Relaxed structures from a DFT study of CH adsorbed on Si-terminated NbSi2(10-12)

They can include metastable forms and reference structures, such as a clean host or a free molecule. Learned potentials proposed many of the starting structures, and made any amorphous part.

A slab (CHNb27Si60), relaxed in rev-vdW-DF2 with the first 45 atoms held:
89
Lattice="14.3393 0 0 -4.658 10.7008 0 0 0 22.5" pbc="T T F"
Si 10.837 1.617 6
Si 6.56 2.243 6.037
Si -0.275 5.184 6
Si 9.787 5.81 6.037
Si 2.952 8.751 6
Si -1.325 9.377 6.037
Si 13.782 0.504 6.487
Si 2.67 4.071 6.487
Si 5.897 7.638 6.487
Nb 8.364 0.541 6.881
Si 4.105 1.081 6.863
Nb 11.592 4.108 6.881
Si 7.332 4.648 6.863
Nb 0.479 7.674 6.881
Si 10.559 8.215 6.863
Nb 0.284 2.986 7.313
Nb 3.511 6.553 7.313
Nb 6.738 10.12 7.313
Nb 1.702 0.082 7.744
Nb 4.929 3.648 7.744
Nb 8.156 7.215 7.744
Si 9.119 3.031 7.763
Si -1.993 6.598 7.763
Si 1.234 10.165 7.763
Si 12.238 1.901 8.138
Si 1.126 5.468 8.138
Si 4.353 9.035 8.138
Si 6.803 2.023 8.588
Si 2.526 2.649 8.626
Si 10.03 5.59 8.588
Si 5.753 6.216 8.626
Si -1.082 9.157 8.588
Si 8.981 9.783 8.626
Si 9.748 0.911 9.076
Si -1.364 4.478 9.076
Si 1.863 8.045 9.076
Nb 4.331 0.947 9.47
Si 0.071 1.487 9.451
Nb 7.558 4.514 9.47
Si 3.298 5.054 9.451
Nb 10.785 8.081 9.47
Si 6.525 8.621 9.451
Nb 10.589 3.393 9.901
Nb -0.523 6.96 9.901
Nb 2.704 10.526 9.901
Nb 11.995 0.498 10.303
Si 5.078 3.42 10.321
Nb 0.891 4.058 10.327
Si 8.318 6.993 10.319
Nb 4.126 7.638 10.307
Si -2.797 10.566 10.328
Si 8.218 2.297 10.706
Si 11.447 5.865 10.708
Si 0.34 9.428 10.711
Si 1.729 6.618 11.149
Si 2.738 2.424 11.239
Si 12.824 3.051 11.212
Si 5.96 6 11.245
Si 4.947 10.186 11.155
Si 9.161 9.575 11.258
Si 5.699 1.323 11.712
Si 8.925 4.894 11.708
Si -2.19 8.459 11.714
Nb 0.296 1.394 12.048
Nb 3.553 4.958 12.039
Nb 6.755 8.516 12.044
Si 10.39 1.901 12.158
Si -0.698 5.498 12.176
Si 2.578 9.062 12.22
Nb 3.371 0.189 12.414
Nb 6.584 3.764 12.405
Nb 9.807 7.339 12.402
Si 12.233 0.383 12.947
Nb 7.953 0.899 12.865
Nb 11.172 4.462 12.866
Si 4.409 7.493 12.931
Nb 0.078 8.027 12.867
Si 1.257 4.074 12.961
Si 4.207 2.647 13.209
Si 7.418 6.202 13.211
Si -3.706 9.763 13.204
Si 8.914 3.302 13.62
Si 2.07 6.582 13.57
Si -2.202 6.871 13.624
Si 5.15 9.994 13.576
Si 1.028 10.433 13.618
Si 12.913 2.73 13.706
C 0.435 2.75 13.913
H 0.867 2.406 14.86

A slab (CHNb27Si60), relaxed in rev-vdW-DF2 with the first 45 atoms held:
89
Lattice="14.3393 0 0 -4.658 10.7008 0 0 0 22.5" pbc="T T F"
Si 10.837 1.617 6
Si 6.56 2.243 6.037
Si -0.275 5.184 6
Si 9.787 5.81 6.037
Si 2.952 8.751 6
Si -1.325 9.377 6.037
Si 13.782 0.504 6.487
Si 2.67 4.071 6.487
Si 5.897 7.638 6.487
Nb 8.364 0.541 6.881
Si 4.105 1.081 6.863
Nb 11.592 4.108 6.881
Si 7.332 4.648 6.863
Nb 0.479 7.674 6.881
Si 10.559 8.215 6.863
Nb 0.284 2.986 7.313
Nb 3.511 6.553 7.313
Nb 6.738 10.12 7.313
Nb 1.702 0.082 7.744
Nb 4.929 3.648 7.744
Nb 8.156 7.215 7.744
Si 9.119 3.031 7.763
Si -1.993 6.598 7.763
Si 1.234 10.165 7.763
Si 12.238 1.901 8.138
Si 1.126 5.468 8.138
Si 4.353 9.035 8.138
Si 6.803 2.023 8.588
Si 2.526 2.649 8.626
Si 10.03 5.59 8.588
Si 5.753 6.216 8.626
Si -1.082 9.157 8.588
Si 8.981 9.783 8.626
Si 9.748 0.911 9.076
Si -1.364 4.478 9.076
Si 1.863 8.045 9.076
Nb 4.331 0.947 9.47
Si 0.071 1.487 9.451
Nb 7.558 4.514 9.47
Si 3.298 5.054 9.451
Nb 10.785 8.081 9.47
Si 6.525 8.621 9.451
Nb 10.589 3.393 9.901
Nb -0.523 6.96 9.901
Nb 2.704 10.526 9.901
Nb 12.001 0.485 10.293
Si 5.087 3.422 10.324
Nb 0.898 4.055 10.307
Si 8.31 6.992 10.323
Nb 4.124 7.625 10.309
Si -2.799 10.559 10.343
Si 8.219 2.303 10.71
Si 11.45 5.868 10.706
Si 0.345 9.42 10.702
Si 2.76 2.438 11.219
Si 12.845 3.038 11.162
Si 5.953 5.994 11.247
Si 1.723 6.626 11.173
Si 4.953 10.199 11.178
Si 9.204 9.579 11.264
Si 5.709 1.312 11.713
Si 8.939 4.883 11.703
Si -2.184 8.468 11.699
Nb 3.538 4.95 12.042
Nb 6.767 8.518 12.04
Nb 0.333 1.355 12.091
Si 10.465 1.898 12.211
Si -0.647 5.471 12.206
Si 2.574 9.037 12.214
Nb 6.587 3.766 12.406
Nb 9.818 7.313 12.414
Nb 3.329 0.22 12.468
Si 12.253 0.243 12.916
Nb 7.968 0.887 12.862
Si 1.125 3.85 12.937
Nb 11.203 4.451 12.856
Si 4.38 7.364 12.947
Nb 0.081 8.031 12.86
Si 4.235 2.646 13.211
Si 7.422 6.19 13.199
Si -3.799 9.571 13.397
Si 12.868 2.646 13.578
Si 8.927 3.292 13.601
Si 1.727 6.212 13.577
Si -2.171 6.837 13.611
Si 4.929 9.74 13.573
Si 1.037 10.429 13.616
C 1.585 0.494 13.766
H 1.604 0.921 14.774

A slab (CHNb27Si60), relaxed in rev-vdW-DF2 with the first 45 atoms held:
89
Lattice="14.3393 0 0 -4.658 10.7008 0 0 0 22.5" pbc="T T F"
Si 10.837 1.617 6
Si 6.56 2.243 6.037
Si -0.275 5.184 6
Si 9.787 5.81 6.037
Si 2.952 8.751 6
Si -1.325 9.377 6.037
Si 13.782 0.504 6.487
Si 2.67 4.071 6.487
Si 5.897 7.638 6.487
Nb 8.364 0.541 6.881
Si 4.105 1.081 6.863
Nb 11.592 4.108 6.881
Si 7.332 4.648 6.863
Nb 0.479 7.674 6.881
Si 10.559 8.215 6.863
Nb 0.284 2.986 7.313
Nb 3.511 6.553 7.313
Nb 6.738 10.12 7.313
Nb 1.702 0.082 7.744
Nb 4.929 3.648 7.744
Nb 8.156 7.215 7.744
Si 9.119 3.031 7.763
Si -1.993 6.598 7.763
Si 1.234 10.165 7.763
Si 12.238 1.901 8.138
Si 1.126 5.468 8.138
Si 4.353 9.035 8.138
Si 6.803 2.023 8.588
Si 2.526 2.649 8.626
Si 10.03 5.59 8.588
Si 5.753 6.216 8.626
Si -1.082 9.157 8.588
Si 8.981 9.783 8.626
Si 9.748 0.911 9.076
Si -1.364 4.478 9.076
Si 1.863 8.045 9.076
Nb 4.331 0.947 9.47
Si 0.071 1.487 9.451
Nb 7.558 4.514 9.47
Si 3.298 5.054 9.451
Nb 10.785 8.081 9.47
Si 6.525 8.621 9.451
Nb 10.589 3.393 9.901
Nb -0.523 6.96 9.901
Nb 2.704 10.526 9.901
Nb 12.009 0.498 10.334
Si 5.085 3.422 10.323
Nb 0.896 4.065 10.31
Si 8.314 6.991 10.322
Nb 4.119 7.628 10.312
Si -2.804 10.569 10.323
Si 8.223 2.299 10.713
Si 11.444 5.87 10.706
Si 0.343 9.436 10.71
Si 12.825 3.039 11.231
Si 5.936 5.984 11.247
Si 1.727 6.635 11.173
Si 4.937 10.194 11.172
Si 2.718 2.425 11.251
Si 9.17 9.559 11.267
Si 5.706 1.33 11.711
Si 8.93 4.896 11.721
Si -2.165 8.438 11.687
Nb 0.308 1.361 12.042
Nb 3.52 4.94 12.05
Nb 6.744 8.501 12.023
Si 10.433 1.934 12.195
Si -0.667 5.518 12.167
Si 2.56 9.039 12.205
Nb 3.368 0.194 12.406
Nb 6.581 3.769 12.411
Nb 9.81 7.334 12.416
Nb 7.964 0.885 12.866
Si 1.077 3.877 12.944
Nb 11.205 4.471 12.854
Si 4.371 7.379 12.947
Nb 0.077 8.034 12.868
Si 12.042 0.192 12.988
Si 4.179 2.627 13.209
Si 7.403 6.202 13.2
Si -3.626 9.762 13.181
Si 8.923 3.312 13.619
Si 1.738 6.237 13.581
Si -2.196 6.873 13.618
Si 4.956 9.749 13.579
Si 1.036 10.442 13.611
Si -1.22 2.89 13.709
C 13.339 1.048 13.968
H 13.68 0.645 14.928
